Relaxed structures from a DFT study of an O vacancy near the interface of Hf0.5Zr0.5O2/SiO2 on Si(001)

They can include metastable forms and reference structures, such as a clean host or a free molecule. Learned potentials proposed many of the starting structures, and made any amorphous part.

A periodic cell (H4Hf17O129Si122Zr16, charge +1, net moment 1 μB), relaxed in r2SCAN:
288
Lattice="10.8885 0 0 0 10.8885 0 1.0861 -0.355 38.0228" pbc="T T T"
O 2.847 2.76 0.215
O 8.31 8.135 0.184
Si 9.447 9.297 0.276
Si 1.981 7.056 0.436
Si 4.072 9.398 0.439
Si 1.584 1.764 0.47
Si 4.021 3.871 0.451
Si 7.196 6.994 0.509
Si 7.443 1.845 0.578
Si 9.147 3.598 0.618
Si 2.808 0.066 1.647
Si 0.216 8.171 1.573
Si 8.439 0.051 1.698
Si 5.661 2.794 1.766
Si 8.287 5.407 1.82
Si 2.991 5.491 1.812
Si 5.613 8.21 1.752
Si 0.065 2.788 1.877
Si 4.242 1.379 3.036
Si 9.759 6.816 3.026
Si 1.507 9.553 3.03
Si 1.515 4.173 3.122
Si 7.01 9.595 3.056
Si 9.74 1.315 3.202
Si 6.921 4.141 3.218
Si 4.329 6.841 3.174
Si 5.611 0.034 4.421
Si 2.896 2.755 4.416
Si 2.893 8.22 4.424
Si 8.377 8.193 4.389
Si 0.221 -0.026 4.508
Si 8.334 2.729 4.479
Si 0.18 5.514 4.482
Si 5.626 5.5 4.578
Si 1.573 1.39 5.818
Si 6.961 1.382 5.811
Si 4.228 4.102 5.83
Si 9.711 4.112 5.817
Si 1.548 6.868 5.812
Si 7.039 6.868 5.84
Si 9.711 9.52 5.817
Si 4.265 9.563 5.805
Si 8.342 0.018 7.141
Si 2.926 0.041 7.189
Si 5.615 2.751 7.164
Si 11.083 2.75 7.168
Si 2.89 5.493 7.163
Si 8.37 5.474 7.196
Si 5.642 8.213 7.176
Si 11.073 8.183 7.187
Si 9.696 1.381 8.505
Si 1.545 4.137 8.522
Si 6.976 4.104 8.525
Si 4.275 6.827 8.523
Si 1.549 9.549 8.527
Si 7.01 9.571 8.534
Si 4.293 1.402 8.55
Si 9.727 6.831 8.565
Si 5.675 0.049 9.895
Si 11.037 0 9.857
Si 8.327 2.729 9.877
Si 2.939 2.807 9.865
Si 5.629 5.466 9.891
Si 11.081 5.467 9.911
Si 2.931 8.2 9.883
Si 8.352 8.201 9.905
Si 1.547 1.4 11.097
Si 9.667 4.105 11.218
Si 1.568 6.842 11.246
Si 6.974 6.838 11.247
Si 4.337 9.555 11.221
Si 7.011 1.38 11.313
Si 4.301 4.124 11.302
Si 9.689 9.559 11.297
Si 2.953 0.105 12.424
Si 11.045 2.676 12.453
Si 2.949 5.534 12.629
Si 8.328 5.486 12.596
Si 11.094 8.197 12.607
Si 8.313 -0.015 12.725
Si 5.664 2.748 12.685
Si 5.666 8.203 12.655
Si 1.513 4.059 13.732
Si 1.657 9.629 13.772
Si 4.269 1.325 13.953
Si 9.775 1.347 13.953
Si 7.005 4.143 14.047
Si 9.719 6.837 13.959
Si 4.242 6.934 14.068
Si 6.985 9.505 14.183
Si 2.614 2.532 15.077
Si 10.93 5.205 15.095
Si 0.55 0.208 15.19
Si 8.723 2.999 15.204
Si 3.268 8.783 15.238
Si 5.843 5.784 15.328
Si 5.077 10.417 15.272
Si 8.222 7.869 15.481
O 1.558 1.415 15.651
O 9.839 4.108 15.72
O 7.045 6.786 15.803
H 0.838 5.835 16.172
O 3.069 3.359 16.407
O 8.158 2.225 16.533
O 11.187 10.262 16.59
H 5.345 -0.038 16.675
O 5.107 5.412 16.738
O 2.472 8.641 16.703
O 8.891 8.127 16.976
Si 1.272 9.362 17.541
Si 2.59 3.402 17.945
Si 7.856 2.741 18.029
O 6.468 3.57 17.968
O 10.012 5.932 17.992
O 1.062 3.988 18.064
Si 5.296 4.669 18.143
Si 9.772 7.523 18.2
O 11.211 8.259 18.254
O 2.677 1.913 18.55
O 9.222 3.489 18.538
Si 10.501 4.514 18.622
O 3.811 4.227 18.66
O 1.966 10.259 18.702
O 7.474 1.509 18.98
O 5.912 5.616 19.316
Si 2.07 0.773 19.493
O 8.998 7.743 19.648
O 0.574 1.293 19.888
O 6.677 10.086 19.987
O 10.757 4.775 20.199
Si 7.552 0.553 20.256
O 9.142 0.243 20.459
O 2.948 0.6 20.843
Si 6.38 5.217 20.81
Si 10.406 1.03 21.052
O 7.838 4.588 21.088
Si 9.21 8.007 21.232
Hf 6.016 8.807 21.302
O 5.316 4.154 21.462
O 6.362 6.677 21.54
O 7.1 1.228 21.65
O 10.39 8.968 21.587
O 3.292 5.757 21.71
Zr 9.746 4.479 21.794
O 10.04 2.408 21.905
O 4.173 8.242 21.966
O 9.362 6.611 22.109
O 7.865 8.588 22.056
O 2.863 3.154 22.172
Si 3.924 4.357 22.218
O 1.578 7.688 22.181
O 11.084 0.294 22.338
Si 3.042 7.177 22.417
O 5.417 10.282 22.575
Hf 3.161 1.04 22.733
O 11.323 4.807 23.149
Zr 0.71 9.232 23.135
O 2.611 9.991 23.32
Zr 7.6 6.619 23.352
Hf 6.596 0.855 23.521
O 4.897 1.935 23.564
O 1.635 1.811 23.762
Hf 10.464 1.548 23.941
O 3.879 4.563 23.889
O 6.482 4.987 23.881
O 8.433 1.945 24.041
O 8.881 4.852 23.962
O 3.355 7.179 24.092
O 5.895 7.584 24.115
Zr 4.471 9.187 24.146
Hf 1.866 3.829 24.166
O 11.491 7.83 24.708
Zr 10.453 6.012 24.758
O 8.743 7.433 24.832
O 10.657 10.637 24.769
O 6.345 10.116 24.855
Hf 5.058 5.911 25.038
O 3.826 0.286 25.146
Zr 7.55 3.596 25.065
O 11.009 3.079 25.268
O 1.416 5.467 25.483
O 6.571 1.654 25.564
Zr 4.536 2.229 25.712
O 2.705 3.028 25.925
O 5.612 4.009 26.022
Hf 2.171 7.311 26.035
O 3.744 8.741 26.078
O 6.724 6.274 26.392
O 8.708 9.703 26.546
O 3.781 6.023 26.565
O 9.813 5.976 26.659
Zr 6.952 10.605 26.703
Hf 8.349 7.543 26.83
Hf 10.6 10.443 26.813
O 1.502 0.786 26.883
O 1.306 9.121 26.905
O 8.033 3.741 26.967
Zr 3.071 10.462 26.954
O 9.978 1.465 27.09
Hf 0.966 2.729 27.147
O 4.609 1.031 27.473
O 6.539 8.843 27.614
Zr 6.53 4.934 27.971
O 1.904 6.877 28.081
O 9.985 7.898 28.11
O 7.331 1.096 28.197
O 2.267 3.796 28.349
O 10.446 3.904 28.271
Hf 8.937 2.506 28.436
O 4.92 3.706 28.608
Zr 3.392 5.522 28.563
O 8.061 6.158 28.631
Hf 9.997 5.854 28.833
O 5.233 6.46 28.925
O 2.79 9.693 28.934
O 10.65 10.321 28.932
Zr 0.849 8.495 29.038
Zr 5.69 1.861 29.138
O 1.018 1.83 29.428
O 7.347 3.438 29.439
Hf 5.781 8.397 29.451
O 5.301 10.492 29.719
Hf 2.304 3.084 30.239
O 11.102 6.927 30.202
O 9.332 1.863 30.326
O 3.848 1.622 30.365
O 2.816 5.162 30.438
O 7.391 8.281 30.44
Zr 10.921 0.466 30.672
Hf 3.52 10.231 30.658
O 9.596 4.669 30.814
O 4.416 8.464 31.01
O 1.05 9.331 30.963
O 6.016 2.306 31.219
Zr 7.986 3.212 31.488
O 1.951 0.765 31.759
Si 4.555 2.174 31.832
O 1.087 3.663 31.757
Si 10.621 4.522 32.049
Si 7.745 8.406 32.015
O 3.657 3.445 32.094
O 7.033 4.838 32.197
O 9.215 7.846 32.236
Hf 11.214 7.864 32.239
O 9.901 0.035 32.365
O 2.463 7.205 32.403
O 7.482 9.933 32.464
Zr 2.601 5.185 32.62
O 7.912 1.708 32.728
O 11.284 5.828 32.706
O 6.543 7.55 32.805
O 4.26 1.069 32.949
O 3.214 9.775 32.895
Si 8.444 0.226 33.057
O 4.762 5.922 33.116
Hf 4.116 7.938 33.137
Si 2.739 0.41 33.154
O 9.804 3.632 33.159
Si 6.415 5.913 33.201
O 11.214 8.74 34.011
O 1.99 0.814 34.476
O 2.428 5.241 34.555
O 7.249 5.833 34.589
O 8.254 0.126 34.676
Si 10.054 3.498 34.826
O 3.458 7.613 34.966
O 11.58 2.955 35.136
O 8.887 2.548 35.349
O 9.271 7.513 35.311
O 6.239 1.855 35.365
O 3.522 2.674 35.415
O 9.704 4.974 35.364
Si 5.13 3.08 35.519
Si 10.762 8.19 35.462
Si 7.797 1.376 35.613
Si 2.016 2.039 35.563
Si 8.531 6.094 35.576
Si 2.443 6.484 35.601
O 11.835 7.04 35.839
O 10.8 9.274 36.693
O 5.487 3.873 36.901
O 1.9 1.348 37.015
O 7.967 0.944 37.147
O 2.845 5.892 37.05
O 7.893 6.02 37.059
H 5.789 9.612 37.238
H 10.719 3.661 37.308
O 4.077 7.901 37.989

A periodic cell (H4Hf17O129Si122Zr16, charge +1, net moment 1 μB), relaxed in r2SCAN:
288
Lattice="10.8885 0 0 0 10.8885 0 1.0861 -0.355 38.0228" pbc="T T T"
O 2.851 2.757 0.088
Si 4.037 3.877 0.11
O 8.333 8.139 0.212
Si 9.47 9.3 0.24
Si 1.596 1.757 0.364
Si 2.02 7.08 0.362
Si 4.123 9.419 0.388
Si 7.501 1.832 0.525
Si 7.225 6.988 0.497
Si 9.195 3.607 0.563
Si 0.257 8.182 1.535
Si 2.841 0.087 1.586
Si 5.668 2.837 1.591
Si 8.485 0.058 1.686
Si 3.067 5.468 1.659
Si 5.647 8.224 1.728
Si 0.113 2.791 1.821
Si 8.338 5.403 1.795
Si 4.285 1.423 2.931
Si 1.587 4.183 3.021
Si 9.806 6.823 2.981
Si 1.546 9.567 2.975
Si 7.048 9.604 3.021
Si 6.926 4.13 3.125
Si 4.353 6.819 3.09
Si 9.791 1.326 3.162
Si 5.641 0.065 4.357
Si 8.353 2.733 4.42
Si 2.941 2.766 4.355
Si 0.24 5.511 4.418
Si 2.924 8.211 4.364
Si 8.416 8.194 4.357
Si 0.264 -0.021 4.475
Si 5.655 5.494 4.516
Si 9.746 4.117 5.748
Si 4.299 9.571 5.734
Si 1.616 1.4 5.767
Si 6.992 1.387 5.765
Si 4.263 4.106 5.783
Si 1.584 6.868 5.764
Si 7.068 6.862 5.785
Si 9.748 9.524 5.779
Si 2.961 0.04 7.146
Si 8.371 0.019 7.109
Si 0.223 2.753 7.123
Si 5.647 2.753 7.132
Si 2.923 5.494 7.13
Si 5.672 8.218 7.127
Si 8.405 5.473 7.152
Si 0.217 8.181 7.155
Si 4.322 1.4 8.514
Si 9.726 1.384 8.468
Si 1.571 4.137 8.485
Si 7.012 4.106 8.489
Si 4.307 6.834 8.483
Si 9.754 6.83 8.528
Si 1.582 9.551 8.489
Si 7.036 9.568 8.498
Si 11.066 -0.001 9.831
Si 2.962 2.803 9.84
Si 5.7 0.045 9.872
Si 8.357 2.728 9.857
Si 5.659 5.468 9.864
Si 11.106 5.463 9.888
Si 2.96 8.201 9.859
Si 8.375 8.195 9.882
Si 1.57 1.398 11.078
Si 9.693 4.104 11.202
Si 1.594 6.84 11.22
Si 6.999 6.833 11.23
Si 4.363 9.553 11.201
Si 7.035 1.378 11.291
Si 4.327 4.124 11.275
Si 9.714 9.556 11.269
Si 2.972 0.102 12.419
Si 11.069 2.672 12.453
Si 2.972 5.533 12.617
Si 8.345 5.474 12.599
Si 5.689 8.199 12.648
Si 11.116 8.189 12.591
Si 8.336 -0.022 12.709
Si 5.686 2.748 12.673
Si 1.538 4.061 13.726
Si 1.675 9.62 13.759
Si 4.287 1.328 13.944
Si 9.791 1.338 13.943
Si 9.741 6.831 13.948
Si 7.018 4.133 14.053
Si 4.258 6.936 14.061
Si 7.01 9.499 14.17
Si 2.632 2.537 15.092
Si 10.948 5.199 15.099
Si 0.564 0.195 15.191
Si 8.734 2.975 15.228
Si 3.282 8.79 15.248
Si 5.85 5.781 15.346
Si 5.104 10.421 15.261
Si 8.252 7.862 15.489
O 1.572 1.407 15.614
O 9.853 4.097 15.688
O 7.067 6.782 15.772
H 0.853 5.83 16.175
O 3.063 3.342 16.429
O 8.191 2.197 16.553
O 11.212 10.26 16.586
H 5.385 -0.034 16.659
O 5.106 5.442 16.75
O 2.495 8.666 16.706
O 8.92 8.118 16.968
Si 1.294 9.376 17.571
O 6.486 3.589 17.881
Si 7.86 2.745 18.049
Si 2.591 3.396 17.984
O 10.035 5.933 17.99
O 1.068 3.997 18.079
Si 5.316 4.672 18.155
Si 9.791 7.521 18.222
O 11.232 8.259 18.244
O 9.23 3.5 18.524
O 2.668 1.912 18.591
O 3.83 4.223 18.656
Si 10.508 4.522 18.664
O 1.983 10.276 18.719
O 7.429 1.553 19.022
O 5.943 5.592 19.326
Si 2.074 0.775 19.564
O 9.007 7.757 19.644
O 11.456 1.273 19.926
O 6.643 10.115 20.017
O 10.749 4.785 20.228
Si 7.52 0.58 20.303
O 9.118 0.279 20.455
Si 6.387 5.23 20.847
O 2.946 0.605 20.906
Si 10.382 1.041 21.089
O 7.842 4.588 21.103
Si 9.214 8.029 21.241
Hf 6 8.84 21.361
O 5.304 4.182 21.485
O 6.374 6.707 21.537
O 10.412 8.979 21.555
O 7.084 1.238 21.701
O 3.279 5.771 21.723
O 10.033 2.433 21.917
Zr 9.744 4.495 21.854
O 4.152 8.256 21.953
O 9.353 6.633 22.111
O 7.878 8.624 22.062
O 2.876 3.153 22.212
O 1.558 7.685 22.212
Si 3.911 4.377 22.253
O 11.02 0.296 22.383
Si 3.03 7.192 22.438
O 5.398 10.31 22.63
Hf 3.17 1.059 22.824
O 11.322 4.806 23.194
Zr 0.692 9.237 23.16
O 2.581 9.989 23.328
Zr 7.602 6.667 23.384
Hf 6.591 0.876 23.598
O 4.908 1.964 23.644
O 1.608 1.823 23.782
O 3.855 4.605 23.912
O 6.478 5.036 23.87
Hf 10.444 1.562 23.994
O 8.876 4.89 23.975
O 8.422 1.993 24.052
O 3.352 7.206 24.112
O 5.888 7.634 24.108
Hf 1.865 3.831 24.238
Zr 4.44 9.217 24.191
O 11.491 7.84 24.739
Zr 10.447 6.031 24.804
O 10.63 10.646 24.804
O 8.742 7.475 24.856
O 6.265 10.164 24.942
Hf 5.047 5.942 25.044
O 3.73 0.331 25.139
Zr 7.531 3.634 25.085
O 11.002 3.081 25.32
O 1.408 5.477 25.532
O 6.596 1.689 25.61
Zr 4.554 2.217 25.828
O 2.71 3.022 25.98
O 5.602 4.04 25.985
Hf 2.165 7.317 26.087
O 3.722 8.762 26.11
O 6.717 6.276 26.38
O 3.784 6.034 26.592
O 8.635 9.747 26.61
O 9.785 5.987 26.679
Zr 6.833 -0.247 26.832
Hf 10.54 10.443 26.849
O 1.468 0.783 26.934
Hf 8.308 7.585 26.859
O 7.999 3.744 27.001
O 1.276 9.115 26.952
Zr 3.035 10.47 26.994
O 9.937 1.469 27.139
Hf 0.929 2.721 27.23
O 4.729 0.868 27.437
O 6.521 8.788 27.639
Zr 6.492 4.919 27.957
O 1.902 6.861 28.131
O 9.959 7.906 28.133
O 7.293 1.129 28.275
O 10.395 3.917 28.286
O 2.242 3.749 28.43
Hf 8.879 2.503 28.483
O 4.909 3.619 28.488
Zr 3.353 5.455 28.584
O 8.017 6.165 28.629
Hf 9.948 5.85 28.843
O 5.211 6.387 28.948
O 10.609 10.324 28.939
O 2.782 9.697 28.983
Zr 11.711 8.501 29.069
Zr 5.621 1.873 29.319
O 0.91 1.859 29.442
O 7.274 3.444 29.517
Hf 5.785 8.316 29.473
O 5.431 10.453 29.749
O 3.739 1.482 29.987
O 11.078 6.902 30.221
Hf 2.36 2.923 30.317
O 9.246 1.866 30.38
O 2.962 5.029 30.498
O 7.397 8.19 30.464
Hf 3.631 10.347 30.619
Zr 10.879 0.474 30.669
O 9.515 4.674 30.814
O 4.433 8.453 30.999
O 11.771 9.34 30.988
O 5.815 2.516 31.43
Zr 7.899 3.22 31.52
O 1.95 0.847 31.682
O 1.025 3.671 31.725
Si 10.554 4.499 32.025
Si 7.716 8.398 32.03
Hf 11.159 7.84 32.226
O 3.477 3.324 32.292
O 7.061 4.901 32.26
O 2.392 7.175 32.336
O 9.168 7.827 32.315
O 9.891 0.092 32.398
O 7.47 9.945 32.409
Zr 2.488 5.138 32.58
O 11.204 5.792 32.729
O 7.797 1.686 32.775
Si 4.829 2.562 32.763
O 3.15 9.785 32.776
O 6.502 7.595 32.854
Si 8.419 0.224 33.033
O 4.251 1.025 32.968
Hf 4.041 7.931 33.036
Si 2.719 0.43 33.074
O 9.738 3.587 33.136
O 4.738 5.922 33.128
Si 6.38 5.965 33.227
O 11.207 8.706 34.017
O 1.884 0.741 34.389
O 2.401 5.219 34.545
O 7.176 5.862 34.646
O 8.295 0.041 34.66
Si 9.973 3.449 34.787
O 3.386 7.647 34.91
O 11.491 2.885 35.124
Si 5.077 2.793 35.215
O 3.44 2.545 35.349
O 8.794 2.52 35.346
O 6.207 1.605 35.442
O 9.64 4.923 35.354
O 9.255 7.485 35.354
Si 10.753 8.158 35.448
Si 1.923 1.946 35.479
Si 2.424 6.489 35.54
Si 7.803 1.257 35.6
Si 8.498 6.071 35.571
O 11.811 7.01 35.875
O 5.41 3.789 36.518
O 10.799 9.268 36.674
O 1.847 1.282 36.964
O 2.878 5.918 37
O 8.069 0.832 37.133
O 7.895 5.989 37.083
H 5.857 9.629 37.199
H 10.782 3.703 37.272
O 4.12 7.93 37.956

A periodic cell (H4Hf17O129Si122Zr16), relaxed in r2SCAN:
288
Lattice="10.8885 0 0 0 10.8885 0 1.0861 -0.355 38.0228" pbc="T T T"
O 2.851 2.748 0.059
Si 4.037 3.87 0.121
O 8.332 8.131 0.181
Si 9.468 9.295 0.246
Si 1.599 1.752 0.369
Si 2.017 7.078 0.373
Si 4.117 9.412 0.393
Si 7.499 1.827 0.536
Si 7.223 6.987 0.501
Si 9.189 3.6 0.569
Si 0.253 8.179 1.527
Si 2.839 0.082 1.581
Si 5.666 2.831 1.586
Si 8.486 0.05 1.681
Si 3.067 5.465 1.651
Si 5.645 8.219 1.723
Si 0.115 2.786 1.813
Si 8.333 5.402 1.788
Si 4.284 1.418 2.933
Si 1.586 4.181 3.022
Si 9.804 6.82 2.983
Si 1.544 9.562 2.975
Si 7.046 9.6 3.023
Si 6.925 4.126 3.124
Si 4.353 6.812 3.091
Si 9.793 1.321 3.159
Si 2.94 2.764 4.346
Si 8.415 8.192 4.349
Si 5.639 0.06 4.351
Si 8.353 2.728 4.408
Si 0.241 5.51 4.41
Si 2.924 8.205 4.354
Si 0.265 -0.024 4.468
Si 5.657 5.491 4.51
Si 9.746 4.114 5.742
Si 4.297 9.566 5.731
Si 1.618 1.398 5.763
Si 6.992 1.385 5.761
Si 4.262 4.104 5.779
Si 1.584 6.867 5.762
Si 7.069 6.86 5.784
Si 9.747 9.523 5.776
Si 2.962 0.038 7.135
Si 8.372 0.019 7.097
Si 0.223 2.752 7.11
Si 5.647 2.752 7.12
Si 2.923 5.493 7.118
Si 8.407 5.471 7.141
Si 0.217 8.18 7.144
Si 5.672 8.216 7.117
Si 4.324 1.399 8.507
Si 9.728 1.383 8.461
Si 1.571 4.136 8.477
Si 7.012 4.104 8.481
Si 4.307 6.832 8.477
Si 9.756 6.828 8.523
Si 1.582 9.55 8.483
Si 7.038 9.568 8.491
Si 11.067 0 9.818
Si 8.359 2.728 9.841
Si 2.964 2.803 9.825
Si 5.661 5.467 9.849
Si 2.961 8.2 9.846
Si 5.703 0.045 9.859
Si 11.108 5.463 9.876
Si 8.378 8.196 9.868
Si 1.571 1.4 11.069
Si 9.694 4.103 11.193
Si 1.596 6.84 11.212
Si 7 6.833 11.219
Si 4.363 9.555 11.193
Si 7.038 1.379 11.28
Si 4.328 4.125 11.264
Si 9.717 9.556 11.26
Si 2.975 0.103 12.401
Si 11.071 2.674 12.436
Si 2.975 5.533 12.603
Si 8.348 5.477 12.578
Si 5.69 8.198 12.631
Si 11.119 8.192 12.577
Si 8.34 -0.019 12.694
Si 5.688 2.749 12.655
Si 1.541 4.059 13.716
Si 1.677 9.625 13.75
Si 4.289 1.33 13.93
Si 9.793 1.342 13.935
Si 9.743 6.833 13.936
Si 7.022 4.136 14.039
Si 4.264 6.935 14.052
Si 7.013 9.499 14.157
Si 2.636 2.534 15.074
Si 10.948 5.199 15.079
Si 0.568 0.2 15.173
Si 8.737 2.983 15.206
Si 3.288 8.791 15.227
Si 5.104 10.419 15.242
Si 5.858 5.782 15.325
Si 8.252 7.864 15.469
O 1.578 1.407 15.616
O 9.855 4.101 15.69
O 7.069 6.784 15.774
H 0.85 5.829 16.16
O 3.071 3.338 16.419
O 8.19 2.209 16.54
H 5.378 -0.034 16.642
O 11.213 10.268 16.578
O 5.121 5.431 16.738
O 2.501 8.67 16.695
O 8.92 8.12 16.958
Si 1.297 9.38 17.549
O 6.487 3.58 17.91
Si 7.869 2.743 18.035
Si 2.598 3.397 17.966
O 10.038 5.937 17.994
O 1.074 3.997 18.076
Si 5.318 4.672 18.143
Si 9.795 7.529 18.203
O 11.235 8.266 18.235
O 9.234 3.499 18.525
O 2.673 1.917 18.59
O 3.832 4.226 18.649
Si 10.513 4.522 18.648
O 1.982 10.275 18.711
O 7.457 1.54 19.008
O 5.939 5.597 19.32
Si 2.075 0.775 19.548
O 9.015 7.764 19.637
O 0.569 1.274 19.92
O 6.649 10.114 20.014
O 10.754 4.779 20.22
Si 7.529 0.579 20.294
O 9.123 0.27 20.472
Si 6.387 5.228 20.835
O 2.944 0.605 20.897
Si 10.39 1.04 21.086
O 7.842 4.59 21.102
Si 9.219 8.027 21.232
Hf 6.005 8.835 21.348
O 5.306 4.18 21.481
O 6.373 6.703 21.534
O 10.411 8.979 21.566
O 7.082 1.243 21.69
O 3.281 5.772 21.72
Zr 9.749 4.494 21.838
O 10.039 2.43 21.917
O 4.156 8.256 21.953
O 9.359 6.631 22.104
O 7.88 8.617 22.055
O 2.876 3.155 22.207
Si 3.914 4.377 22.246
O 1.562 7.685 22.21
O 11.038 0.299 22.379
Si 3.034 7.192 22.435
O 5.409 10.303 22.622
Hf 3.168 1.058 22.81
O 11.325 4.804 23.19
Zr 0.697 9.239 23.159
O 2.588 9.988 23.325
Zr 7.605 6.66 23.373
Hf 6.595 0.875 23.585
O 4.909 1.958 23.634
O 1.614 1.824 23.782
O 3.859 4.602 23.906
O 6.48 5.031 23.867
Hf 10.45 1.563 23.988
O 8.427 1.989 24.047
O 8.879 4.888 23.972
O 3.356 7.204 24.109
O 5.892 7.629 24.107
Hf 1.869 3.831 24.233
Zr 4.448 9.216 24.185
O 11.494 7.841 24.738
Zr 10.45 6.031 24.797
O 8.743 7.473 24.849
O 10.634 10.646 24.799
O 6.27 10.164 24.935
Hf 5.051 5.939 25.041
O 3.736 0.328 25.138
Zr 7.535 3.632 25.08
O 11.006 3.079 25.317
O 1.411 5.477 25.527
O 6.598 1.689 25.6
Zr 4.556 2.212 25.818
O 2.715 3.022 25.977
O 5.605 4.037 25.982
Hf 2.17 7.316 26.084
O 3.727 8.761 26.106
O 6.72 6.276 26.377
O 3.788 6.032 26.587
O 8.639 9.747 26.605
O 9.79 5.988 26.673
Zr 6.837 -0.245 26.826
Hf 10.544 10.441 26.846
O 1.473 0.781 26.928
Hf 8.313 7.584 26.853
O 1.281 9.114 26.95
O 8.004 3.744 26.995
Zr 3.04 10.467 26.993
O 9.942 1.467 27.135
Hf 0.936 2.719 27.229
O 4.736 0.868 27.431
O 6.523 8.792 27.634
Zr 6.497 4.918 27.954
O 1.91 6.863 28.127
O 9.963 7.907 28.128
O 7.297 1.132 28.268
O 10.4 3.918 28.279
O 2.248 3.75 28.424
Hf 8.885 2.504 28.48
O 4.913 3.626 28.491
Zr 3.36 5.455 28.584
O 8.021 6.166 28.623
Hf 9.953 5.85 28.84
O 5.217 6.39 28.943
O 10.615 10.324 28.934
O 2.787 9.7 28.983
Zr 11.715 8.5 29.069
Zr 5.627 1.875 29.319
O 0.915 1.861 29.432
O 7.282 3.446 29.511
Hf 5.787 8.319 29.47
O 5.439 10.459 29.748
O 3.742 1.485 29.975
O 11.085 6.899 30.212
Hf 2.364 2.925 30.314
O 9.254 1.867 30.373
O 2.964 5.029 30.492
O 7.399 8.189 30.457
Hf 3.64 10.353 30.621
Zr 10.884 0.474 30.666
O 9.521 4.675 30.805
O 4.438 8.457 30.993
O 11.768 9.339 30.984
O 5.817 2.517 31.421
Zr 7.904 3.222 31.52
O 1.953 0.846 31.671
O 1.028 3.668 31.72
Si 10.557 4.498 32.021
Si 7.72 8.393 32.025
O 7.059 4.902 32.248
Hf 11.163 7.84 32.232
O 3.482 3.323 32.281
O 2.395 7.173 32.328
O 9.172 7.819 32.3
O 9.893 0.093 32.39
O 7.477 9.94 32.403
Zr 2.493 5.136 32.585
O 11.208 5.791 32.722
O 7.798 1.68 32.756
Si 4.834 2.562 32.763
O 6.504 7.592 32.847
O 3.149 9.784 32.767
O 4.253 1.02 32.943
Si 8.422 0.222 33.03
Hf 4.04 7.93 33.039
Si 2.72 0.431 33.068
O 9.736 3.587 33.127
O 4.74 5.922 33.119
Si 6.382 5.963 33.224
O 11.199 8.711 34.012
O 1.882 0.74 34.378
O 2.407 5.221 34.541
O 7.178 5.857 34.638
O 8.296 0.042 34.652
Si 9.971 3.447 34.786
O 3.383 7.645 34.901
O 11.49 2.881 35.108
Si 5.078 2.788 35.225
O 3.439 2.539 35.326
O 8.786 2.519 35.325
O 9.639 4.924 35.341
O 9.251 7.484 35.335
O 6.206 1.594 35.427
Si 1.922 1.94 35.48
Si 2.422 6.488 35.546
Si 10.746 8.16 35.45
Si 7.804 1.253 35.604
Si 8.497 6.071 35.574
O 11.804 7.004 35.849
O 5.413 3.782 36.515
O 10.8 9.265 36.67
O 1.851 1.274 36.956
O 2.871 5.92 36.998
O 8.075 0.832 37.129
O 7.892 5.987 37.077
H 5.853 9.622 37.202
H 10.76 3.681 37.266
O 4.116 7.925 37.942
